Relaxed structures: Pm-3n Nb3Pt(110) on Pnma NiSi(111)

2 cells of Nb3Pt(110) on 2 of NiSi(111), with [1-10] along [10-1]; the film is strained by +4.9% and −3.9% in the plane and −0.8% along its normal. The learned potential PET-MAD placed the film on the substrate, for up to three pairs of terminations. DFT then relaxed up to 6 Å on each side of the interface, with the rest of the substrate held and the rest of the film rigid, and the same atoms of each slab alone.

The interface (48 Nb, 40 Ni, 16 Pt and 40 Si atoms), relaxed in r2SCAN+rVV10:
144
Lattice="4.2806 6.2264 0 -7.9145 6.2264 0 0 0 40.32" pbc="T T F"
Ni -5.175 7.168 7.356
Ni 0.923 7.168 7.356
Si -1.191 1.406 7.646
Si -3.008 7.633 7.646
Si -5.209 5.046 7.832
Si 0.888 5.046 7.832
Si -2.879 4.424 7.975
Ni -7.399 6.068 7.965
Ni -1.302 6.068 7.965
Si -4.696 10.65 7.975
Ni -0.696 3.553 8.227
Ni -2.513 9.779 8.227
Si 1.106 2.139 8.302
Si -0.711 8.365 8.302
Ni -2.784 2.45 9.164
Ni -4.601 8.677 9.164
Ni -3.675 6.186 9.373
Ni 2.422 6.186 9.373
Si -7.558 6.534 10.124
Si -1.461 6.534 10.124
Ni -5.838 5 10.271
Ni 0.259 5 10.271
Si -1.139 3.247 10.482
Si -3.596 4.207 10.486
Si 2.502 4.207 10.486
Si -2.955 9.473 10.482
Ni 1.093 2.459 10.655
Ni -0.724 8.685 10.655
Si -5.112 7.145 10.844
Si 0.985 7.145 10.844
Ni -1.063 1.245 11.598
Ni -2.88 7.471 11.598
Ni -1.905 4.991 11.862
Ni -3.722 11.217 11.862
Si -5.763 5.287 12.569
Si 0.335 5.287 12.569
Ni -4.054 3.76 12.78
Ni 2.044 3.76 12.78
Si 0.635 1.997 12.923
Si -1.182 8.223 12.923
Si -1.805 3 12.983
Si -3.622 9.226 12.983
Ni -5.031 7.463 13.126
Ni 1.067 7.463 13.126
Si -3.322 5.936 13.337
Si 2.776 5.936 13.337
Ni -7.168 6.272 14.044
Ni -1.007 6.255 14.114
Ni -0.139 3.761 14.286
Ni -1.873 9.975 14.289
Si 2.164 4.003 15.029
Si -4.015 4.158 15.238
Ni -4.053 8.732 15.275
Si -0.022 1.801 15.449
Ni -2.228 2.635 15.376
Ni -3.315 6.346 15.489
Si -5.541 7.029 15.544
Si 0.622 7.17 15.52
Si -1.785 7.991 15.494
Ni 2.864 6.215 15.574
Si -3.354 10.894 15.619
Si -1.536 4.869 15.931
Ni 0.698 5.114 16.188
Ni -5.56 5.09 16.79
Ni 1.541 2.674 16.891
Ni -0.239 8.865 16.948
Ni -0.929 1.47 17.533
Ni -3.27 5.117 17.573
Ni -3.664 11.54 17.634
Si -2.311 3.209 17.715
Ni -2.461 7.386 17.651
Si 1.943 5.733 17.915
Si -4.445 8.425 17.926
Si -2.349 9.618 17.934
Si -6.587 6.963 18.016
Ni -0.736 5.044 18.114
Si -0.214 3.003 19.133
Ni -4.887 10.213 19.145
Si -4.275 6.245 19.217
Si -0.733 7.079 19.168
Nb -0.243 9.746 19.555
Nb 1.627 8.014 19.773
Nb 3.595 6.518 19.922
Nb -2.331 11.257 19.895
Nb -2.095 4.963 20.237
Nb -5.925 8.164 20.325
Nb -2.99 8.241 20.325
Nb 0.915 5.031 20.369
Pt -0.612 2.716 21.582
Pt -4.539 5.777 21.634
Pt -0.522 7.4 21.605
Pt -4.442 10.477 21.641
Nb -3.134 3.49 22.325
Nb 2.01 6.569 22.375
Nb -7.053 6.675 22.408
Nb -1.899 9.689 22.363
Nb -0.547 5.04 23.192
Nb -4.495 8.152 23.196
Nb 1.428 3.477 23.29
Nb -2.518 6.6 23.294
Nb -1.192 1.909 24.209
Nb -5.145 5.013 24.219
Nb 0.111 8.193 24.209
Nb -3.842 11.302 24.232
Pt -2.601 4.263 25.091
Pt 1.519 5.82 25.091
Pt -6.558 7.377 25.091
Pt -2.438 8.934 25.091
Nb -0.074 3.492 25.993
Nb -4.031 6.605 25.993
Nb -1.006 6.597 25.99
Nb -4.964 9.71 25.99
Nb 3.579 6.602 26.905
Nb 1.597 8.154 26.895
Nb -0.379 9.715 26.905
Nb -2.361 11.268 26.895
Nb -2.054 5.049 27.809
Nb 0.975 5.039 27.812
Nb -6.011 8.162 27.809
Nb -2.982 8.152 27.812
Pt -0.617 2.692 28.699
Pt -4.574 5.806 28.699
Pt -0.463 7.394 28.697
Pt -4.421 10.508 28.697
Nb -3.172 3.421 29.609
Nb -7.13 6.534 29.609
Nb 2.087 6.669 29.617
Nb -1.871 9.782 29.617
Nb -0.54 5.041 30.429
Nb -4.497 8.154 30.429
Nb 1.441 3.486 30.477
Nb -2.516 6.599 30.477
Nb -1.089 1.927 31.446
Nb -5.046 5.04 31.446
Nb 0.014 8.168 31.441
Nb -3.943 11.281 31.441
Pt -2.512 4.222 32.175
Pt 1.44 5.851 32.176
Pt -6.469 7.335 32.175
Pt -2.518 8.964 32.176
Nb -1.148 6.521 33.044
Nb -5.105 9.634 33.044
Nb 0.09 3.542 33.059
Nb -3.867 6.655 33.059

The strained slab of Pm-3n Nb3Pt(110) alone (48 Nb and 16 Pt atoms), relaxed in r2SCAN+rVV10:
64
Lattice="4.2806 6.2264 0 -7.9145 6.2264 0 0 0 26.88" pbc="T T F"
Nb 1.622 8.118 6.868
Nb -2.335 11.232 6.862
Nb 3.6 6.567 6.974
Nb -0.365 9.669 6.975
Nb 0.947 4.965 7.61
Nb -1.994 5.05 7.61
Nb -3.018 8.087 7.608
Nb -5.945 8.155 7.608
Pt -0.537 2.733 8.288
Pt -4.497 5.838 8.287
Pt -0.512 7.285 8.285
Pt -4.466 10.406 8.285
Nb -3.089 3.463 9.306
Nb -7.047 6.576 9.306
Nb 2.041 6.554 9.307
Nb -1.916 9.667 9.307
Nb -0.523 5.009 10.193
Nb -4.48 8.122 10.189
Nb 1.455 3.452 10.293
Nb -2.503 6.563 10.293
Nb -1.142 1.899 11.084
Nb -5.1 5.012 11.085
Nb 0.096 8.119 11.083
Nb -3.861 11.232 11.084
Pt -2.583 4.228 12.035
Pt 1.536 5.785 12.035
Pt -6.541 7.342 12.035
Pt -2.421 8.899 12.035
Nb -0.057 3.457 12.937
Nb -4.014 6.57 12.937
Nb -0.989 6.562 12.934
Nb -4.946 9.675 12.934
Nb 3.596 6.567 13.85
Nb 1.614 8.119 13.839
Nb -0.361 9.68 13.85
Nb -2.343 11.232 13.839
Nb -2.037 5.014 14.754
Nb 0.993 5.004 14.756
Nb -5.994 8.127 14.754
Nb -2.965 8.117 14.756
Pt -0.6 2.657 15.643
Pt -4.557 5.77 15.643
Pt -0.446 7.359 15.641
Pt -4.403 10.472 15.641
Nb -3.155 3.385 16.554
Nb -7.112 6.498 16.554
Nb 2.104 6.634 16.562
Nb -1.853 9.747 16.562
Nb 1.458 3.451 17.421
Nb -0.523 5.006 17.374
Nb -2.499 6.564 17.421
Nb -4.48 8.119 17.374
Nb -1.072 1.891 18.39
Nb -5.029 5.005 18.39
Nb 0.031 8.133 18.385
Nb -3.926 11.246 18.385
Pt -2.494 4.186 19.12
Pt 1.457 5.816 19.121
Pt -6.452 7.3 19.12
Pt -2.5 8.929 19.121
Nb 0.107 3.507 20.003
Nb -1.13 6.486 19.989
Nb -3.85 6.62 20.003
Nb -5.088 9.599 19.989

The interface (48 Nb, 40 Ni, 16 Pt and 40 Si atoms), relaxed in r2SCAN+rVV10:
144
Lattice="4.2806 6.2264 0 -7.9145 6.2264 0 0 0 40.32" pbc="T T F"
Si -3.016 2.707 7.369
Si -4.833 8.934 7.369
Si -4.794 5.717 7.538
Si 1.303 5.717 7.538
Si -7.133 6.461 7.549
Si -1.036 6.461 7.549
Ni -1.384 1.145 7.561
Ni -3.201 7.371 7.561
Ni -2.573 4.868 7.81
Ni -4.39 11.094 7.81
Si -0.727 3.432 7.94
Si -2.544 9.659 7.94
Ni -4.67 3.71 8.677
Ni 1.428 3.71 8.677
Ni -5.527 7.452 8.997
Ni 0.57 7.452 8.997
Si -1.451 1.576 9.741
Si -3.268 7.802 9.741
Ni -7.674 6.249 9.909
Ni -1.576 6.249 9.909
Si -2.973 4.47 10.056
Si -5.417 5.456 10.092
Si 0.68 5.456 10.092
Si -4.79 10.696 10.056
Ni -0.721 3.718 10.307
Ni -2.538 9.944 10.307
Si 0.983 2.192 10.454
Si -0.834 8.418 10.454
Ni -2.88 2.489 11.227
Ni -4.697 8.715 11.227
Ni -3.729 6.234 11.462
Ni 2.368 6.234 11.462
Si -7.58 6.536 12.189
Si -1.482 6.536 12.189
Ni -5.871 5.009 12.4
Ni 0.227 5.009 12.4
Si -1.182 3.246 12.543
Si -2.999 9.472 12.543
Si -3.622 4.249 12.603
Si 2.475 4.249 12.603
Ni 1.067 2.486 12.746
Ni -0.75 8.712 12.746
Si -5.139 7.185 12.957
Si 0.959 7.185 12.957
Ni -1.065 1.257 13.671
Ni -2.902 7.484 13.695
Ni -3.715 11.223 13.925
Ni -1.919 5.022 13.959
Si -5.768 5.295 14.707
Si 0.337 5.307 14.683
Ni -4.053 3.772 14.914
Ni 2.037 3.767 14.885
Si -1.777 3.021 15.036
Si -1.185 8.211 15.048
Si 0.621 2.007 15.073
Si -3.637 9.233 15.12
Ni 1.061 7.484 15.204
Ni -5.056 7.465 15.274
Si 2.805 5.957 15.392
Si -3.322 5.966 15.502
Ni -7.143 6.272 16.186
Ni -1.082 6.179 16.254
Ni -0.087 3.75 16.417
Ni -1.946 9.993 16.491
Si 2.196 4.098 17.144
Ni -2.272 2.612 17.229
Si -3.96 4.163 17.189
Si 0.599 7.118 17.433
Ni -4.083 8.785 17.402
Si -1.96 7.961 17.451
Ni 2.875 6.356 17.602
Si -5.511 7.014 17.694
Si -0.082 1.932 17.944
Ni -3.234 6.2 17.883
Si -3.321 11.118 17.973
Si -1.455 4.533 18.079
Ni 0.723 5.113 18.458
Ni -0.37 8.9 18.733
Ni -5.386 4.995 18.761
Ni -6.077 8.856 18.933
Nb -1.032 6.646 19.571
Nb 1.851 7.697 19.646
Nb -2.837 9.33 19.743
Nb 2.731 4.945 19.924
Nb -3.109 4.154 20.055
Nb -7.134 6.599 20.136
Nb -4.25 6.745 20.324
Nb -0.22 3.434 20.439
Pt -5.531 4.476 21.462
Pt -5.438 8.945 21.457
Pt -1.608 5.731 21.801
Pt 2.856 7.3 21.864
Nb 0.107 8.29 22.017
Nb 0.978 5.143 22.224
Nb -2.905 8.111 22.286
Nb -3.771 11.232 22.296
Nb -5.494 6.675 23.198
Nb 0.527 2.087 23.253
Nb -1.592 3.435 23.284
Nb -3.611 4.985 23.32
Nb -4.891 9.739 24.15
Nb -1.86 9.715 24.117
Nb 2.024 6.559 24.229
Nb -0.896 6.699 24.164
Pt 0.491 4.277 25.046
Pt -3.466 7.39 25.046
Pt 0.652 8.946 25.047
Pt -3.305 12.059 25.047
Nb -1.102 1.949 25.948
Nb -5.059 5.062 25.948
Nb -2.034 5.054 25.945
Nb -5.991 8.167 25.945
Nb 2.551 5.059 26.861
Nb 0.569 6.611 26.851
Nb -1.406 8.172 26.861
Nb -3.389 9.724 26.851
Nb -3.082 3.505 27.765
Nb -0.052 3.495 27.767
Nb -7.039 6.618 27.765
Nb -4.01 6.609 27.767
Pt -1.491 5.851 28.652
Pt 2.636 7.375 28.654
Pt -5.448 8.964 28.652
Pt -1.322 10.488 28.654
Nb 1.059 5.125 29.573
Nb 0.08 8.103 29.565
Nb -2.898 8.239 29.573
Nb -3.877 11.217 29.565
Nb 0.413 1.943 30.432
Nb -1.568 3.498 30.385
Nb -3.544 5.056 30.432
Nb -5.525 6.611 30.385
Nb -1.014 6.625 31.396
Nb 2.164 6.609 31.401
Nb -4.971 9.738 31.396
Nb -1.794 9.723 31.401
Pt 0.412 4.308 32.132
Pt -3.545 7.421 32.132
Pt 0.741 8.905 32.131
Pt -3.216 12.018 32.131
Nb -0.938 1.999 33.014
Nb -2.175 4.977 33
Nb -4.895 5.112 33.014
Nb -6.133 8.09 33

The interface (48 Nb, 40 Ni, 16 Pt and 40 Si atoms), relaxed in r2SCAN+rVV10:
144
Lattice="4.2806 6.2264 0 -7.9145 6.2264 0 0 0 40.32" pbc="T T F"
Ni 1.601 3.507 7.208
Ni -0.216 9.733 7.208
Ni -5.246 7.321 7.604
Ni 0.852 7.321 7.604
Si -1.274 1.474 7.968
Si -3.092 7.7 7.968
Si -2.858 4.412 8.322
Si -5.335 5.252 8.268
Si 0.762 5.252 8.268
Ni -7.493 6.112 8.335
Ni -1.395 6.112 8.335
Si -4.675 10.638 8.322
Ni -0.702 3.598 8.623
Ni -2.519 9.825 8.623
Si 1.026 2.068 8.759
Si -0.791 8.295 8.759
Ni -2.786 2.448 9.56
Ni -4.603 8.675 9.56
Ni -3.705 6.184 9.688
Ni 2.393 6.184 9.688
Si -7.578 6.51 10.525
Si -1.48 6.51 10.525
Ni -5.837 5.004 10.664
Ni 0.26 5.004 10.664
Si -1.138 3.248 10.86
Si -3.593 4.221 10.853
Si 2.504 4.22 10.853
Si -2.955 9.474 10.86
Ni 1.095 2.46 11.033
Ni -0.722 8.687 11.033
Si -5.106 7.143 11.223
Si 0.991 7.142 11.223
Ni -1.069 1.246 11.979
Ni -2.886 7.473 11.979
Ni -1.907 4.987 12.247
Ni -3.724 11.213 12.247
Si -5.763 5.287 12.953
Si 0.335 5.287 12.953
Ni -4.054 3.76 13.164
Ni 2.044 3.76 13.164
Si 0.635 1.997 13.307
Si -1.182 8.223 13.307
Si -1.805 3 13.367
Si -3.622 9.226 13.367
Ni -5.031 7.463 13.51
Ni 1.067 7.463 13.51
Si -3.341 5.923 13.705
Si 2.764 5.915 13.686
Ni -1.09 6.247 14.445
Ni -7.124 6.251 14.45
Ni -1.949 9.995 14.647
Ni -0.106 3.753 14.725
Si -3.892 3.993 15.403
Si 2.079 4.134 15.562
Ni -2.216 2.51 15.737
Ni -4.039 8.889 15.739
Si -5.455 7.16 15.847
Si -1.82 8.04 15.789
Si 0.038 1.717 15.886
Ni -3.206 6.214 15.934
Ni 2.758 6.3 15.856
Si 0.572 6.975 15.892
Si -1.531 4.687 16.251
Si -3.348 11.134 16.25
Ni -5.372 5.104 16.52
Ni 0.549 5.021 17.204
Ni 1.659 2.585 17.293
Ni -0.286 8.911 17.299
Ni -2.807 7.792 17.79
Ni -0.675 0.833 18.04
Si -4.193 9.739 18.029
Si -2.582 2.085 18.133
Si -4.065 5.809 18.149
Si -0.425 3.154 18.203
Si -0.64 6.869 18.169
Ni -2.547 11.338 18.379
Ni -2.87 4.046 19.199
Si 1.857 6.185 19.347
Si -1.976 9.308 19.296
Si -6.745 7.145 19.361
Nb 1.611 3.575 19.831
Nb -4.413 8.094 19.946
Nb -0.479 5.063 19.964
Nb -2.445 6.576 20.115
Nb 0.205 8.217 20.433
Nb -5.083 5.066 20.529
Nb -3.892 11.28 20.475
Nb -1.164 2.019 20.553
Pt -2.387 9.009 21.736
Pt -2.574 4.291 21.782
Pt 1.558 5.846 21.809
Pt -6.552 7.452 21.78
Nb -0.033 3.539 22.528
Nb -4.032 6.636 22.547
Nb -4.902 9.789 22.534
Nb -0.923 6.724 22.562
Nb -2.322 11.319 23.349
Nb 1.644 8.204 23.373
Nb -0.343 9.762 23.444
Nb 3.62 6.665 23.461
Nb -1.987 5.125 24.386
Nb 0.986 5.068 24.399
Nb -5.946 8.245 24.383
Nb -2.952 8.193 24.38
Pt -0.578 2.764 25.261
Pt -4.535 5.877 25.261
Pt -0.417 7.433 25.261
Pt -4.374 10.546 25.261
Nb -3.103 3.541 26.16
Nb -7.06 6.654 26.16
Nb 2.11 6.662 26.163
Nb -1.847 9.775 26.163
Nb 1.482 3.546 27.076
Nb -0.5 5.098 27.065
Nb -2.475 6.659 27.076
Nb -4.458 8.211 27.065
Nb -1.121 1.982 27.982
Nb -5.079 5.096 27.982
Nb 0.13 8.219 27.98
Nb -3.827 11.332 27.98
Pt -2.56 4.338 28.867
Pt 1.567 5.862 28.869
Pt -6.517 7.451 28.867
Pt -2.391 8.975 28.869
Nb -0.01 3.612 29.788
Nb -0.989 6.59 29.78
Nb -3.967 6.725 29.788
Nb -4.946 9.703 29.78
Nb 3.625 6.656 30.647
Nb 1.644 8.211 30.599
Nb -0.332 9.769 30.647
Nb -2.314 11.324 30.599
Nb -2.083 5.111 31.611
Nb 1.095 5.096 31.616
Nb -6.04 8.225 31.611
Nb -2.863 8.21 31.616
Pt -0.657 2.795 32.347
Pt -4.614 5.908 32.347
Pt -0.328 7.391 32.346
Pt -4.285 10.505 32.346
Nb -3.244 3.464 33.215
Nb -7.202 6.577 33.215
Nb 2.274 6.712 33.229
Nb -1.683 9.825 33.229
